Trigonal K2AgRhH6 from first principles

This crystal was modelled from Rb2AgRhH6 (P-3m1; itself a constructed crystal) by replacing Rb by K.

Structure relaxed by HSE06 in our DFT code. Also run on that structure: G0W0@HSE06 (VASP). Relaxed separately: r2SCAN (our DFT code) and the machine-learned potential PET-OMAD-S.

Computing times, on virtual CPUs of a shared AMD EPYC server
Method | k-points | One run
HSE06 (our DFT code) | 5×5×5 | 30 s on 2 CPUs
r2SCAN (our DFT code) | 5×5×5 | 25 s on 1 CPU
LAK (VASP) | 5×5×5 | not given
HISS (our DFT code) | 3×3×3 | 35 s on 1 CPU
G0W0@HSE06 (VASP) | 2×2×2 | not given
evGW0@r2SCAN (VASP) | 2×2×2 | not given
G0W0+BSE (VASP) | 5×5×5 | not given
PET-OMAD-S | n/a | under 1 s on 1 CPU
PBEsol+DMFT (w2dynamics) | 6×6×6 | not given
One run is the wall time to compute the 10-atom cell from scratch, at fixed geometry with those k-points, plus any analysis of its bands, orbitals and charges, which differs between methods. Semilocal runs correct the energies, forces and stresses of HISS (our DFT code) for a coarse k-mesh, and a single run's time leaves them out. The time of a method with +BSE in its name includes its semilocal bands and screening, but not the run whose gap it borrows. DMFT's k-points and times are for primitive cells, which can have fewer atoms, and one run covers its bands and all the iterations of its loop.

The G0W0@HSE06 gap is rough, as its basis and k-mesh aren't fully converged.

Property | Method and value
Band gap (eV) | HSE06 gives 3.24, G0W0@HSE06 gives 4.45, r2SCAN gives 2.45
Formation energy (eV/atom) | HSE06 gives −0.329, r2SCAN gives −0.300, PET-OMAD-S gives −0.273
Volume per atom (Å³) | HSE06 gives 15.46, r2SCAN gives 15.03, PET-OMAD-S gives 14.60
Bulk modulus (GPa) | PET-OMAD-S gives 25
Harmonic-mean electron mass (m_e) | r2SCAN gives 0.635
Shear modulus (GPa) | PET-OMAD-S gives 13

In HSE06 the gap is direct. The self-consistent evGW0@r2SCAN in the program VASP gives a band gap of 4.39 eV. OFR2 in the program VASP has no result, as it failed a test of convergence. Dynamical mean-field theory (PBEsol+DMFT in w2dynamics; U = 4.5 eV and J = 0.67 eV on Rh d) describes the paramagnet at 600 K. Such results depend on U and J, and a gap is typically 0.6 eV off. The paramagnet is an insulator, whose states are 4% Rh d just below the gap and 20% just above. It has a gap of about 2.1 eV and no large unscreened d moment. Excitons were added by the Bethe-Salpeter equation (G0W0+BSE, in VASP), on r2SCAN bands moved rigidly to the gap of G0W0@HSE06. In tests, such excitons' binding energies lay 10 to 90% above those of published calculations. The ions are held still. In a polar crystal their screening weakens the real binding, at times severalfold if it is well under 1 eV. The equation's k-mesh and limited bands can put its refractive index 5% off, or 10% near the absorption edge. Too narrow a borrowed gap puts the excitons too low by as much, and an index too high. In G0W0+BSE, the lowest direct exciton's binding energy is 0.84 eV and the mean refractive index at 589 nm is 1.96. The binding energy counts from the smallest direct gap, and that exciton is dark or weak.

At 0 K, HSE06 finds a vibration that is very soft or unstable.

The crystal is trigonal (P-3m1). Its primitive cell in POSCAR format:
K2AgRhH6
1.0
2.8904 -5.0064 0
2.8904 5.0064 0
0 0 5.343
H K Rh Ag
6 2 1 1
Direct
0.1365 0.8635 0.8217
0.8635 0.1365 0.1783
0.1365 0.2731 0.8217
0.8635 0.7269 0.1783
0.7269 0.8635 0.8217
0.2731 0.1365 0.1783
0.3333 0.6667 0.1992
0.6667 0.3333 0.8008
0 0 0
0 0 0.5